Relaxed structures: P63/m Ba4Ta2O9(0001) on P63cm GdInO3(11-20)

4 cells of Ba4Ta2O9(0001) on 1 of GdInO3(11-20), with [1-100] along [1-100]; the film is strained by +4.2% and +1.3% in the plane and −2.9% along its normal. The learned potential PET-MAD placed the film on the substrate, for up to three pairs of terminations. DFT then relaxed up to 6 Å on each side of the interface, with the rest of the substrate held and the rest of the film rigid, and the same atoms of each slab alone.

The interface (48 Ba, 36 Gd, 36 In, 216 O and 24 Ta atoms), relaxed in r2SCAN+rVV10:
360
Lattice="10.9525 0 0 0 12.2973 0 0 0 56" pbc="T T F"
O 0.003 7.527 6.958
O 3.769 7.412 7.141
O 7.191 7.411 7.14
O 3.524 11.443 7.101
O 7.435 11.443 7.103
In 3.654 9.431 7.217
In 7.307 9.431 7.219
In 0.005 9.548 7.211
O 0.003 11.552 7.247
O 1.835 2.772 8.142
O 9.123 2.772 8.143
Gd 1.866 0.413 8.206
Gd 9.09 0.413 8.206
O 5.478 3.892 8.175
Gd 5.479 6.188 8.175
Gd 1.792 6.724 8.205
Gd 9.167 6.723 8.205
O 1.825 9.138 8.243
O 9.137 9.137 8.243
O 5.479 9.775 8.249
Gd 5.478 12.138 8.253
O 0.003 5.42 8.913
In 0.002 3.266 9.013
In 3.65 3.323 9.019
In 7.306 3.324 9.019
O 3.878 1.168 9.061
O 7.076 1.169 9.061
O 3.415 5.459 9.192
O 7.542 5.459 9.192
O 0.002 1.105 9.324
O 5.477 7.318 10.061
O 2.017 11.567 10.146
O 8.938 11.568 10.145
O 1.647 7.374 10.326
O 9.309 7.374 10.328
In 5.478 9.425 10.306
In 1.832 9.492 10.295
In 9.124 9.492 10.295
O 5.479 11.514 10.432
O 3.65 2.997 11.203
O 7.303 2.997 11.203
O 0 3.683 11.193
Gd 0.001 6.076 11.242
Gd 3.638 6.527 11.245
Gd 7.316 6.528 11.245
Gd 0.001 0.019 11.252
Gd 3.659 0.497 11.251
Gd 7.295 0.497 11.25
O 3.647 9.078 11.256
O 7.309 9.077 11.255
O 0.001 9.889 11.253
O 5.476 5.388 12.089
O 1.672 1.216 12.184
O 9.28 1.216 12.184
In 1.826 3.312 12.273
In 5.476 3.312 12.272
In 9.126 3.312 12.273
O 5.476 1.216 12.449
O 1.984 5.388 12.365
O 8.968 5.388 12.365
O 0 7.364 13.15
O 3.492 11.536 13.235
O 7.461 11.536 13.235
In 0 9.46 13.328
In 3.65 9.46 13.326
In 7.303 9.46 13.326
O 3.804 7.364 13.415
O 7.149 7.364 13.415
O 0 11.536 13.51
Gd 1.825 0.435 14.381
Gd 9.127 0.435 14.381
O 1.825 2.973 14.381
O 9.127 2.973 14.381
O 5.476 3.688 14.381
Gd 5.476 6.125 14.381
Gd 1.825 6.583 14.381
Gd 9.127 6.583 14.381
O 1.825 9.122 14.381
O 9.127 9.122 14.381
O 5.476 9.837 14.381
Gd 5.476 12.274 14.381
O 3.804 1.216 15.346
O 7.149 1.216 15.346
O 0 5.388 15.251
In 0 3.312 15.433
In 3.65 3.312 15.435
In 7.303 3.312 15.435
O 3.492 5.388 15.526
O 7.461 5.388 15.526
O 0 1.216 15.611
O 5.476 7.364 16.312
O 1.984 11.536 16.397
O 8.968 11.536 16.397
In 1.826 9.46 16.488
In 5.476 9.46 16.489
In 9.126 9.46 16.488
O 1.672 7.364 16.577
O 9.28 7.364 16.577
O 5.476 11.536 16.672
Gd 3.651 0.435 17.542
Gd 7.302 0.435 17.542
O 3.651 2.973 17.542
O 7.302 2.973 17.542
O 0 3.688 17.542
Gd 0 6.125 17.542
Gd 3.651 6.583 17.542
Gd 7.302 6.583 17.542
O 3.651 9.122 17.542
O 7.302 9.122 17.542
O 0 9.837 17.542
Gd 0 12.274 17.542
O 5.476 5.388 18.413
O 1.672 1.216 18.508
O 9.28 1.216 18.508
In 1.826 3.312 18.597
In 5.476 3.312 18.595
In 9.126 3.312 18.597
O 1.984 5.388 18.688
O 8.968 5.388 18.688
O 5.476 1.216 18.773
O 0 7.364 19.473
In 3.65 9.46 19.649
In 7.303 9.46 19.649
O 3.492 11.536 19.558
O 7.461 11.536 19.558
O 3.804 7.364 19.738
O 7.149 7.364 19.738
In 0 9.46 19.651
O 0.012 11.527 19.824
Gd 1.871 0.395 20.724
Gd 9.105 0.391 20.667
O 1.858 2.905 20.699
O 9.106 2.922 20.69
O 5.446 3.698 20.7
Gd 5.448 6.136 20.713
Gd 1.853 6.623 20.703
Gd 9.128 6.631 20.653
O 1.836 9.132 20.707
O 9.114 9.144 20.678
Gd 5.462 12.237 20.735
O 5.478 9.839 20.752
O 0.015 5.284 21.455
O 7.129 1.225 21.665
In 0.003 3.201 21.669
In 7.279 3.324 21.707
O 3.838 1.207 21.768
In 3.648 3.316 21.782
O 7.483 5.4 21.755
O 10.942 1.116 21.885
O 3.45 5.389 21.902
O 5.46 7.351 22.593
O 8.854 11.515 22.702
O 9.394 7.374 22.833
In 9.031 9.442 22.804
In 1.91 9.457 22.849
O 2.08 11.556 22.776
O 1.612 7.348 22.919
In 5.477 9.423 22.949
O 5.482 11.525 23.086
Gd 0.046 5.878 23.594
O 10.943 9.901 23.648
Gd 7.323 6.459 23.719
Gd 10.914 12.181 23.73
Gd 7.283 0.545 23.796
O 7.239 3.085 23.789
O 0.018 3.516 23.762
O 3.613 2.895 23.873
O 3.658 8.986 23.912
Gd 3.721 0.5 23.999
Gd 3.633 6.617 23.98
O 7.32 8.894 24.031
O 5.475 5.408 24.508
O 9.069 5.452 24.646
O 9.239 1.299 24.785
In 9.046 3.427 24.779
O 1.519 1.067 24.874
In 1.82 3.19 24.864
O 1.897 5.299 24.907
O 5.647 1.365 25.034
In 5.378 3.445 24.964
Ba 10.559 8.473 25.739
O 10.331 11.274 26.539
Ba 6.546 8.573 26.66
O 3.698 0.718 26.838
Ba 10.669 1.452 26.791
O 3.962 6.976 26.756
O 9.092 3.524 26.924
O 1.875 2.921 27.006
O 7.41 11.504 27.012
O 4.785 3.39 27.05
O 7.305 5.966 27.106
O 10.268 6.324 27.165
O 4.308 9.832 27.172
O 1.621 8.65 27.258
Ba 6.987 1.75 27.478
Ba 1.686 5.443 27.542
O 8.945 9.083 27.471
Ba 1.951 11.248 27.482
Ta 3.482 2.208 27.898
Ta 8.847 5.309 27.865
Ta 3.41 8.348 27.895
Ta 8.959 10.905 27.887
Ba 5.402 5.342 29.046
O 8.794 0.497 29.163
O 2.368 1.11 29.293
O 4.979 1.735 29.311
O 7.914 4.108 29.349
O 4.971 8.069 29.278
O 10.488 10.852 29.338
O 3.128 3.672 29.422
O 10.54 4.797 29.422
O 8.61 6.641 29.427
O 2.508 7.16 29.409
Ba 5.31 11.187 29.353
Ba 10.801 8.186 29.477
O 2.976 9.849 29.508
O 7.829 10.296 29.534
Ba 10.856 2.31 29.888
Ta 9.028 5.259 30.845
Ta 9.027 11.364 30.833
Ta 3.583 2.184 30.86
Ta 3.548 8.314 30.872
Ba 7.207 2.18 31.309
Ba 1.731 5.254 31.309
Ba 7.207 8.328 31.309
Ba 1.731 11.402 31.309
O 10.276 0.241 31.714
O 3.985 0.504 31.682
O 1.923 2.642 31.713
O 4.8 3.316 31.714
O 9.462 3.578 31.682
O 7.4 5.717 31.713
O 10.276 6.39 31.714
O 3.985 6.652 31.682
O 1.923 8.791 31.713
O 4.8 9.464 31.714
O 9.462 9.726 31.682
O 7.4 11.865 31.713
Ba 10.869 2.173 33.37
Ba 5.393 5.247 33.37
Ba 10.869 8.322 33.37
Ba 5.393 11.396 33.37
O 5.981 1.033 35.024
O 8.859 1.709 35.021
O 0.505 4.107 35.024
O 3.383 4.783 35.021
O 5.981 7.181 35.024
O 8.859 7.857 35.021
O 0.505 10.256 35.024
O 3.383 10.931 35.021
O 1.321 0.77 35.059
O 6.798 3.844 35.059
O 1.321 6.919 35.059
O 6.798 9.993 35.059
Ba 3.571 2.166 35.429
Ba 9.048 5.24 35.429
Ba 3.571 8.315 35.429
Ba 9.048 11.389 35.429
Ta 7.223 2.182 35.873
Ta 1.746 5.256 35.873
Ta 7.223 8.331 35.873
Ta 1.746 11.405 35.873
O 2.819 0.24 37.353
O 7.68 0.693 37.352
Ba 10.894 2.182 37.353
O 5.702 2.517 37.353
O 8.296 3.314 37.353
O 2.204 3.767 37.352
Ba 5.418 5.256 37.353
O 0.226 5.592 37.353
O 2.819 6.388 37.353
O 7.68 6.841 37.352
Ba 10.894 8.33 37.353
O 5.702 8.666 37.353
O 8.296 9.463 37.353
O 2.204 9.916 37.352
Ba 5.418 11.405 37.353
O 0.226 11.74 37.353
Ta 7.221 2.181 38.834
Ta 1.744 5.255 38.834
Ta 7.221 8.33 38.834
Ta 1.744 11.404 38.834
Ba 3.573 2.166 39.275
Ba 9.05 5.24 39.275
Ba 3.573 8.315 39.275
Ba 9.05 11.389 39.275
O 1.32 0.769 39.649
O 6.796 3.843 39.649
O 1.32 6.917 39.649
O 6.796 9.992 39.649
O 5.981 1.031 39.683
O 8.858 1.704 39.682
O 0.505 4.105 39.683
O 3.382 4.779 39.682
O 5.981 7.179 39.683
O 8.858 7.853 39.682
O 0.505 10.254 39.683
O 3.382 10.927 39.682
Ba 10.866 2.173 41.336
Ba 5.39 5.247 41.336
Ba 10.866 8.322 41.336
Ba 5.39 11.396 41.336
O 10.275 0.235 42.986
O 3.984 0.499 43.028
O 1.922 2.639 42.992
O 4.798 3.31 42.986
O 9.46 3.573 43.028
O 7.399 5.713 42.992
O 10.275 6.384 42.986
O 3.984 6.647 43.028
O 1.922 8.788 42.992
O 4.798 9.459 42.986
O 9.46 9.722 43.028
O 7.399 11.862 42.992
Ba 7.206 2.176 43.399
Ba 1.73 5.25 43.399
Ba 7.206 8.325 43.399
Ba 1.73 11.399 43.399
Ta 3.56 2.162 43.84
Ta 9.036 5.236 43.84
Ta 3.56 8.31 43.84
Ta 9.036 11.385 43.84
Ba 5.379 5.238 45.205
Ba 5.379 11.386 45.205
O 8.521 0.59 45.296
O 5.087 1.785 45.329
O 3.187 3.639 45.339
O 7.912 4.109 45.292
O 10.515 4.92 45.346
O 8.521 6.739 45.296
O 5.087 7.934 45.329
O 3.187 9.787 45.339
O 7.912 10.258 45.292
O 10.515 11.069 45.346
O 2.493 1.047 45.358
O 2.493 7.196 45.358
Ba 10.812 2.159 45.577
Ba 10.812 8.308 45.577
Ta 3.555 2.157 46.824
Ta 8.986 5.253 46.815
Ta 3.555 8.306 46.824
Ta 8.986 11.402 46.815
Ba 7.326 2.183 47.13
Ba 7.326 8.332 47.13
Ba 1.526 5.269 47.261
Ba 1.526 11.418 47.261
O 10.144 0.325 47.594
O 1.993 2.729 47.628
O 9.428 3.625 47.589
O 10.144 6.473 47.594
O 1.993 8.878 47.628
O 9.428 9.773 47.589
O 3.87 0.441 47.698
O 7.261 5.67 47.655
O 3.87 6.59 47.698
O 7.261 11.818 47.655
O 4.899 3.217 47.765
O 4.899 9.365 47.765
Ba 5.338 5.236 49.028
Ba 5.338 11.385 49.028

The strained slab of P63/m Ba4Ta2O9(0001) alone (48 Ba, 108 O and 24 Ta atoms), relaxed in r2SCAN+rVV10:
180
Lattice="10.9525 0 0 0 12.2973 0 0 0 38.4" pbc="T T F"
Ba 10.787 2.157 7.52
Ba 10.787 8.305 7.52
O 10.351 0.147 8.787
O 10.351 6.296 8.787
O 1.761 2.611 8.907
O 9.339 3.519 8.868
O 7.446 5.803 8.924
O 1.761 8.759 8.907
O 9.339 9.667 8.868
O 7.446 11.951 8.924
O 3.913 0.549 8.967
O 4.674 3.389 8.963
O 3.913 6.697 8.967
O 4.674 9.537 8.963
Ba 6.992 2.197 9.33
Ba 6.992 8.346 9.33
Ba 1.815 5.263 9.457
Ba 1.815 11.412 9.457
Ta 3.491 2.184 9.741
Ta 9.01 5.237 9.729
Ta 3.491 8.333 9.741
Ta 9.01 11.386 9.729
Ba 5.314 5.241 10.988
Ba 5.314 11.39 10.988
O 8.643 0.579 11.21
O 5.022 1.841 11.214
O 7.95 4.132 11.197
O 10.547 4.875 11.218
O 8.643 6.728 11.21
O 5.022 7.989 11.214
O 7.95 10.281 11.197
O 10.547 11.023 11.218
O 2.418 1.049 11.267
O 3.034 3.671 11.254
O 2.418 7.197 11.267
O 3.034 9.82 11.254
Ba 10.845 2.182 11.366
Ba 10.845 8.331 11.366
Ta 3.549 2.173 12.723
Ta 9.018 5.256 12.707
Ta 3.549 8.322 12.723
Ta 9.018 11.405 12.707
Ba 7.193 2.192 13.156
Ba 1.716 5.266 13.156
Ba 7.193 8.34 13.156
Ba 1.716 11.415 13.156
O 3.971 0.516 13.53
O 9.447 3.59 13.53
O 3.971 6.664 13.53
O 9.447 9.739 13.53
O 10.261 0.254 13.562
O 1.909 2.655 13.56
O 4.785 3.328 13.562
O 7.385 5.729 13.56
O 10.261 6.402 13.562
O 1.909 8.803 13.56
O 4.785 9.476 13.562
O 7.385 11.878 13.56
Ba 10.854 2.185 15.218
Ba 5.378 5.259 15.218
Ba 10.854 8.334 15.218
Ba 5.378 11.408 15.218
O 1.307 0.782 16.906
O 5.967 1.045 16.872
O 8.845 1.721 16.869
O 6.783 3.857 16.906
O 0.491 4.119 16.872
O 3.368 4.795 16.869
O 1.307 6.931 16.906
O 5.967 7.194 16.872
O 8.845 7.869 16.869
O 6.783 10.005 16.906
O 0.491 10.268 16.872
O 3.368 10.944 16.869
Ba 3.557 2.178 17.276
Ba 9.033 5.252 17.276
Ba 3.557 8.327 17.276
Ba 9.033 11.401 17.276
Ta 7.208 2.194 17.721
Ta 1.732 5.269 17.721
Ta 7.208 8.343 17.721
Ta 1.732 11.417 17.721
O 2.805 0.252 19.201
O 7.665 0.705 19.2
Ba 10.879 2.194 19.201
O 5.687 2.53 19.201
O 8.281 3.326 19.201
O 2.189 3.779 19.2
Ba 5.403 5.268 19.201
O 0.211 5.604 19.201
O 2.805 6.401 19.201
O 7.665 6.853 19.2
Ba 10.879 8.342 19.201
O 5.687 8.678 19.201
O 8.281 9.475 19.201
O 2.189 9.928 19.2
Ba 5.403 11.417 19.201
O 0.211 11.752 19.201
Ta 7.206 2.193 20.682
Ta 1.73 5.268 20.682
Ta 7.206 8.342 20.682
Ta 1.73 11.416 20.682
Ba 3.559 2.178 21.122
Ba 9.035 5.253 21.122
Ba 3.559 8.327 21.122
Ba 9.035 11.401 21.122
O 1.306 0.781 21.497
O 5.967 1.043 21.53
O 8.844 1.717 21.53
O 6.782 3.855 21.497
O 0.49 4.117 21.53
O 3.367 4.791 21.53
O 1.306 6.93 21.497
O 5.967 7.192 21.53
O 8.844 7.865 21.53
O 6.782 10.004 21.497
O 0.49 10.266 21.53
O 3.367 10.94 21.53
Ba 10.852 2.185 23.184
Ba 5.375 5.26 23.184
Ba 10.852 8.334 23.184
Ba 5.375 11.408 23.184
O 10.26 0.248 24.833
O 1.908 2.651 24.84
O 4.784 3.322 24.833
O 7.384 5.726 24.84
O 10.26 6.396 24.833
O 1.908 8.8 24.84
O 4.784 9.471 24.833
O 7.384 11.874 24.84
O 3.969 0.511 24.876
O 9.445 3.585 24.876
O 3.969 6.66 24.876
O 9.445 9.734 24.876
Ba 7.191 2.188 25.246
Ba 1.715 5.262 25.246
Ba 7.191 8.337 25.246
Ba 1.715 11.411 25.246
Ta 3.545 2.174 25.688
Ta 9.021 5.248 25.688
Ta 3.545 8.323 25.688
Ta 9.021 11.397 25.688
O 8.507 0.602 27.144
O 7.897 4.121 27.14
Ba 5.365 5.25 27.053
O 8.507 6.751 27.144
O 7.897 10.27 27.14
Ba 5.365 11.399 27.053
O 2.478 1.059 27.206
O 5.073 1.798 27.176
O 3.172 3.651 27.186
O 10.5 4.932 27.194
O 2.478 7.208 27.206
O 5.073 7.946 27.176
O 3.172 9.8 27.186
O 10.5 11.081 27.194
Ba 10.797 2.171 27.425
Ba 10.797 8.32 27.425
Ta 3.54 2.169 28.672
Ta 8.972 5.265 28.663
Ta 3.54 8.318 28.672
Ta 8.972 11.414 28.663
Ba 7.312 2.196 28.978
Ba 7.312 8.344 28.978
Ba 1.511 5.281 29.108
Ba 1.511 11.43 29.108
O 10.129 0.337 29.442
O 9.414 3.637 29.436
O 10.129 6.486 29.442
O 9.414 9.785 29.436
O 3.855 0.454 29.545
O 1.978 2.741 29.475
O 7.247 5.682 29.502
O 3.855 6.602 29.545
O 1.978 8.89 29.475
O 7.247 11.831 29.502
O 4.885 3.229 29.613
O 4.885 9.378 29.613
Ba 5.324 5.248 30.875
Ba 5.324 11.397 30.875
